Relaxed structures from a DFT study of these cases:
- interstitial H in Ir (Fm-3m)
- a neutral Ir vacancy in Ir (Fm-3m)
- H trapped at a vacancy in Ir (Fm-3m)
- H migration by the interstitial mechanism in Ir (Fm-3m)

They can include metastable forms, forms that only their symmetry keeps from distorting, and reference structures, such as a clean host or a free molecule. Many lattices were held, and may come from another functional. Learned potentials proposed many of the starting structures, and made any amorphous part.

A supercell (1 H and 108 Ir atoms), relaxed in r2SCAN:
109
Lattice="0 -11.5584 0 -11.5584 0 0 0 0 -11.5584" pbc="T T T"
H -9.616 -9.644 -9.645
Ir -7.661 -9.633 -9.632
Ir -3.852 -9.633 -9.632
Ir -0.041 -9.633 -9.632
Ir -9.632 -7.665 -9.632
Ir -5.776 -7.704 -9.632
Ir -1.929 -7.704 -9.632
Ir -7.702 -5.778 -9.632
Ir -3.852 -5.781 -9.632
Ir -0.002 -5.778 -9.632
Ir -9.632 -3.854 -9.632
Ir -5.779 -3.854 -9.632
Ir -1.925 -3.854 -9.632
Ir -7.702 -1.931 -9.632
Ir -3.852 -1.927 -9.632
Ir -0.003 -1.931 -9.632
Ir -9.632 -0.045 -9.632
Ir -5.775 -0.005 -9.632
Ir -1.929 -0.004 -9.632
Ir -9.632 -9.633 -7.664
Ir -5.776 -9.633 -7.703
Ir -1.929 -9.633 -7.703
Ir -7.698 -7.7 -7.699
Ir -3.852 -7.705 -7.704
Ir -0.007 -7.7 -7.699
Ir -9.631 -5.778 -7.703
Ir -5.777 -5.779 -7.706
Ir -1.928 -5.779 -7.706
Ir -7.703 -3.854 -7.704
Ir -3.852 -3.854 -7.707
Ir -0.001 -3.854 -7.704
Ir -9.631 -1.931 -7.703
Ir -5.777 -1.93 -7.706
Ir -1.928 -1.929 -7.706
Ir -7.698 -0.009 -7.698
Ir -3.852 -0.003 -7.704
Ir -0.007 -0.008 -7.699
Ir -7.702 -9.633 -5.777
Ir -3.852 -9.633 -5.78
Ir -0.002 -9.633 -5.777
Ir -9.632 -7.704 -5.777
Ir -5.777 -7.707 -5.778
Ir -1.928 -7.707 -5.778
Ir -7.705 -5.779 -5.778
Ir -3.852 -5.78 -5.779
Ir 0 -5.779 -5.778
Ir -9.632 -3.854 -5.78
Ir -5.778 -3.854 -5.779
Ir -1.926 -3.854 -5.779
Ir -7.705 -1.929 -5.778
Ir -3.852 -1.928 -5.779
Ir 0 -1.929 -5.778
Ir -9.632 -0.004 -5.777
Ir -5.777 -0.001 -5.778
Ir -1.928 -0.002 -5.778
Ir -9.632 -9.633 -3.853
Ir -5.779 -9.633 -3.853
Ir -1.925 -9.633 -3.853
Ir -7.703 -7.705 -3.853
Ir -3.852 -7.708 -3.853
Ir -0.001 -7.705 -3.853
Ir -9.632 -5.781 -3.853
Ir -5.778 -5.78 -3.853
Ir -1.927 -5.78 -3.853
Ir -11.557 -3.854 -3.853
Ir -7.706 -3.854 -3.853
Ir -3.852 -3.854 -3.853
Ir -9.632 -1.927 -3.853
Ir -5.778 -1.928 -3.853
Ir -1.927 -1.928 -3.853
Ir -7.703 -0.003 -3.853
Ir -3.852 0 -3.853
Ir -0.001 -0.003 -3.853
Ir -7.702 -9.633 -1.929
Ir -3.852 -9.633 -1.926
Ir -0.003 -9.633 -1.93
Ir -9.631 -7.704 -1.93
Ir -5.777 -7.707 -1.928
Ir -1.928 -7.706 -1.929
Ir -7.705 -5.779 -1.928
Ir -3.852 -5.78 -1.927
Ir 0 -5.779 -1.929
Ir -9.632 -3.854 -1.926
Ir -5.778 -3.854 -1.927
Ir -1.927 -3.854 -1.927
Ir -7.705 -1.929 -1.928
Ir -3.852 -1.928 -1.927
Ir 0 -1.929 -1.928
Ir -9.631 -0.004 -1.93
Ir -5.777 -0.002 -1.928
Ir -1.928 -0.002 -1.928
Ir -9.632 -9.633 -0.044
Ir -5.776 -9.633 -0.003
Ir -1.929 -9.633 -0.003
Ir -7.698 -7.7 -0.007
Ir -3.852 -7.705 -0.002
Ir -0.007 -7.699 -0.007
Ir -9.632 -5.778 -0.003
Ir -5.777 -5.779 -0.001
Ir -1.928 -5.779 -0.001
Ir -7.703 -3.854 -0.002
Ir -3.853 -3.854 0.001
Ir -0.001 -3.854 -0.002
Ir -9.632 -1.931 -0.004
Ir -5.777 -1.929 -0.001
Ir -1.928 -1.929 -0.001
Ir -7.698 -0.009 -0.008
Ir -3.852 -0.003 -0.002
Ir -0.007 -0.009 -0.007

A supercell (1 H and 108 Ir atoms), relaxed in r2SCAN:
109
Lattice="0 -11.5584 0 -11.5584 0 0 0 0 -11.5584" pbc="T T T"
Ir -7.649 -9.689 -9.689
Ir -9.689 -7.649 -9.689
Ir -3.851 -9.633 -9.632
Ir -0.007 -9.635 -9.635
Ir -5.772 -7.703 -9.635
Ir -1.929 -7.706 -9.632
Ir -7.703 -5.772 -9.635
Ir -3.852 -5.778 -9.632
Ir -0.011 -5.769 -9.632
Ir -9.633 -3.851 -9.632
Ir -5.778 -3.852 -9.632
Ir -1.927 -3.852 -9.632
Ir -7.705 -1.929 -9.632
Ir -3.852 -1.928 -9.632
Ir -0.002 -1.928 -9.632
Ir -9.635 -0.008 -9.635
Ir -5.769 -0.011 -9.632
Ir -1.928 -0.002 -9.632
H -8.669 -8.669 -8.668
Ir -5.772 -9.636 -7.702
Ir -1.929 -9.633 -7.705
Ir -3.851 -7.706 -7.705
Ir -0.008 -7.703 -7.702
Ir -9.635 -5.772 -7.702
Ir -5.769 -5.769 -7.706
Ir -1.928 -5.778 -7.705
Ir -7.705 -3.851 -7.705
Ir -3.852 -3.853 -7.706
Ir -0.002 -3.852 -7.705
Ir -9.633 -1.929 -7.705
Ir -5.778 -1.928 -7.705
Ir -1.927 -1.927 -7.706
Ir -7.703 -0.008 -7.703
Ir -3.852 -0.002 -7.705
Ir -0.011 -0.011 -7.706
Ir -9.69 -9.689 -7.648
Ir -7.649 -7.649 -7.648
Ir -7.703 -9.635 -5.772
Ir -3.852 -9.633 -5.778
Ir -0.011 -9.632 -5.768
Ir -9.635 -7.703 -5.772
Ir -5.769 -7.706 -5.768
Ir -1.927 -7.706 -5.778
Ir -7.706 -5.769 -5.768
Ir -3.85 -5.777 -5.777
Ir -0.001 -5.778 -5.778
Ir -9.633 -3.852 -5.778
Ir -1.927 -3.853 -5.779
Ir -5.777 -3.85 -5.777
Ir -7.705 -1.928 -5.778
Ir -3.853 -1.927 -5.779
Ir -0.002 -1.93 -5.777
Ir -9.632 -0.011 -5.768
Ir -5.778 -0.001 -5.778
Ir -1.93 -0.002 -5.777
Ir -9.633 -9.633 -3.85
Ir -5.778 -9.633 -3.852
Ir -1.927 -9.633 -3.852
Ir -7.705 -7.706 -3.85
Ir -3.852 -7.706 -3.852
Ir -0.002 -7.706 -3.852
Ir -9.633 -5.778 -3.852
Ir -1.927 -5.78 -3.852
Ir -7.706 -3.852 -3.852
Ir -3.852 -3.852 -3.851
Ir 0 -3.853 -3.853
Ir -9.632 -1.928 -3.852
Ir -5.78 -1.927 -3.852
Ir -1.928 -1.928 -3.851
Ir -7.705 -0.002 -3.852
Ir -3.853 0 -3.852
Ir -5.777 -5.777 -3.849
Ir -0.002 -0.002 -3.849
Ir -7.705 -9.633 -1.929
Ir -3.852 -9.633 -1.927
Ir -0.002 -9.633 -1.927
Ir -9.632 -7.706 -1.929
Ir -5.778 -7.706 -1.927
Ir -1.927 -7.706 -1.927
Ir -7.705 -5.778 -1.927
Ir -3.853 -5.78 -1.927
Ir -0.002 -5.777 -1.929
Ir -9.632 -3.853 -1.927
Ir -5.78 -3.853 -1.927
Ir -1.928 -3.852 -1.928
Ir -7.706 -1.927 -1.927
Ir -3.852 -1.928 -1.928
Ir 0 -1.927 -1.927
Ir -9.633 -0.002 -1.927
Ir -5.777 -0.002 -1.93
Ir -1.927 0 -1.927
Ir -9.635 -9.636 -0.007
Ir -5.768 -9.632 -0.011
Ir -1.928 -9.633 -0.001
Ir -7.703 -7.703 -0.007
Ir -3.852 -7.706 -0.001
Ir -0.011 -7.706 -0.011
Ir -9.632 -5.769 -0.011
Ir -5.778 -5.778 -0.001
Ir -1.93 -5.778 -0.002
Ir -7.705 -3.852 -0.001
Ir -3.853 -3.853 0
Ir -0.002 -3.85 -0.002
Ir -9.633 -1.928 -0.001
Ir -5.777 -1.93 -0.002
Ir -1.927 -1.927 0
Ir -7.706 -0.011 -0.011
Ir -3.85 -0.002 -0.002
Ir -0.001 -0.001 -0.001

A supercell (1 H and 107 Ir atoms), relaxed in r2SCAN:
108
Lattice="0 -11.5584 0 -11.5584 0 0 0 0 -11.5584" pbc="T T T"
Ir -3.838 -11.553 -11.552
Ir -1.907 -9.644 -11.552
Ir 0.001 -7.729 -11.557
Ir -11.552 -3.839 -11.552
Ir -9.644 -1.908 -11.552
Ir -7.729 0 -11.557
Ir -1.919 -1.92 -11.525
Ir -0.001 -9.66 -9.66
Ir -9.66 -0.002 -9.66
Ir -1.907 -11.553 -9.643
Ir -7.71 -9.634 -9.633
Ir -3.851 -9.631 -9.63
Ir -9.633 -7.71 -9.633
Ir -5.781 -7.706 -9.631
Ir -1.926 -7.709 -9.632
Ir -7.705 -5.781 -9.631
Ir -3.856 -5.781 -9.631
Ir 0 -5.78 -9.631
Ir -9.63 -3.852 -9.63
Ir -5.78 -3.856 -9.631
Ir -1.926 -3.853 -9.633
Ir -11.552 -1.908 -9.643
Ir -7.708 -1.927 -9.632
Ir -3.852 -1.926 -9.633
Ir -5.78 -0.001 -9.631
Ir -9.633 -9.634 -7.709
Ir -5.781 -9.631 -7.705
Ir -1.926 -9.633 -7.708
Ir -7.708 -7.708 -7.707
Ir -3.851 -7.707 -7.706
Ir -0.001 -7.714 -7.713
Ir -9.631 -5.781 -7.705
Ir -5.78 -5.78 -7.705
Ir -1.929 -5.779 -7.705
Ir -7.707 -3.852 -7.706
Ir -3.853 -3.853 -7.707
Ir -0.002 -3.849 -7.709
Ir -9.632 -1.927 -7.708
Ir -5.779 -1.93 -7.705
Ir -1.927 -1.927 -7.708
Ir -7.713 -0.002 -7.713
Ir -3.849 -0.002 -7.709
Ir 0.001 0.001 -7.728
Ir -7.705 -9.631 -5.781
Ir -3.856 -9.632 -5.78
Ir 0 -9.632 -5.78
Ir -9.631 -7.705 -5.781
Ir -5.78 -7.706 -5.78
Ir -1.929 -7.706 -5.779
Ir -7.705 -5.78 -5.78
Ir -3.853 -5.78 -5.779
Ir -0.001 -5.784 -5.783
Ir -9.631 -3.856 -5.78
Ir -5.779 -3.853 -5.779
Ir -1.928 -3.853 -5.778
Ir -7.706 -1.929 -5.779
Ir -3.853 -1.928 -5.778
Ir 0 -1.928 -5.779
Ir -9.632 -0.001 -5.78
Ir -5.784 -0.002 -5.783
Ir -1.927 -0.001 -5.78
Ir -9.631 -9.631 -3.851
Ir -5.78 -9.632 -3.855
Ir -1.926 -9.634 -3.852
Ir -7.707 -7.707 -3.851
Ir -3.853 -7.707 -3.852
Ir -9.631 -5.781 -3.855
Ir -5.779 -5.78 -3.853
Ir -1.928 -5.779 -3.853
Ir -7.707 -3.853 -3.852
Ir -3.851 -3.852 -3.851
Ir -0.002 -3.857 -3.857
Ir -9.633 -1.926 -3.852
Ir -5.778 -1.928 -3.853
Ir -1.925 -1.926 -3.85
Ir -3.857 -0.003 -3.857
Ir -11.552 -11.553 -3.838
Ir -0.002 -7.71 -3.849
Ir -7.71 -0.002 -3.849
Ir -9.643 -11.553 -1.907
Ir -1.919 -11.526 -1.919
Ir -11.553 -9.644 -1.907
Ir -7.708 -9.633 -1.926
Ir -3.852 -9.634 -1.926
Ir -9.632 -7.709 -1.926
Ir -5.779 -7.706 -1.929
Ir -1.927 -7.709 -1.927
Ir -7.706 -5.779 -1.929
Ir -3.853 -5.779 -1.928
Ir 0 -5.78 -1.927
Ir -9.633 -3.853 -1.926
Ir -5.778 -3.853 -1.928
Ir -1.925 -3.851 -1.925
Ir -11.525 -1.919 -1.919
Ir -7.708 -1.927 -1.927
Ir -3.851 -1.926 -1.925
Ir -5.78 -0.001 -1.927
H -0.733 -0.734 -0.731
Ir -9.66 -9.661 -0.001
Ir -5.78 -9.632 0
Ir -7.713 -7.713 -0.001
Ir -3.849 -7.71 -0.001
Ir -9.632 -5.78 0
Ir -5.784 -5.784 -0.001
Ir -1.927 -5.78 0
Ir -3.857 -3.857 -0.002
Ir -7.71 -3.85 -0.001
Ir -5.78 -1.928 0
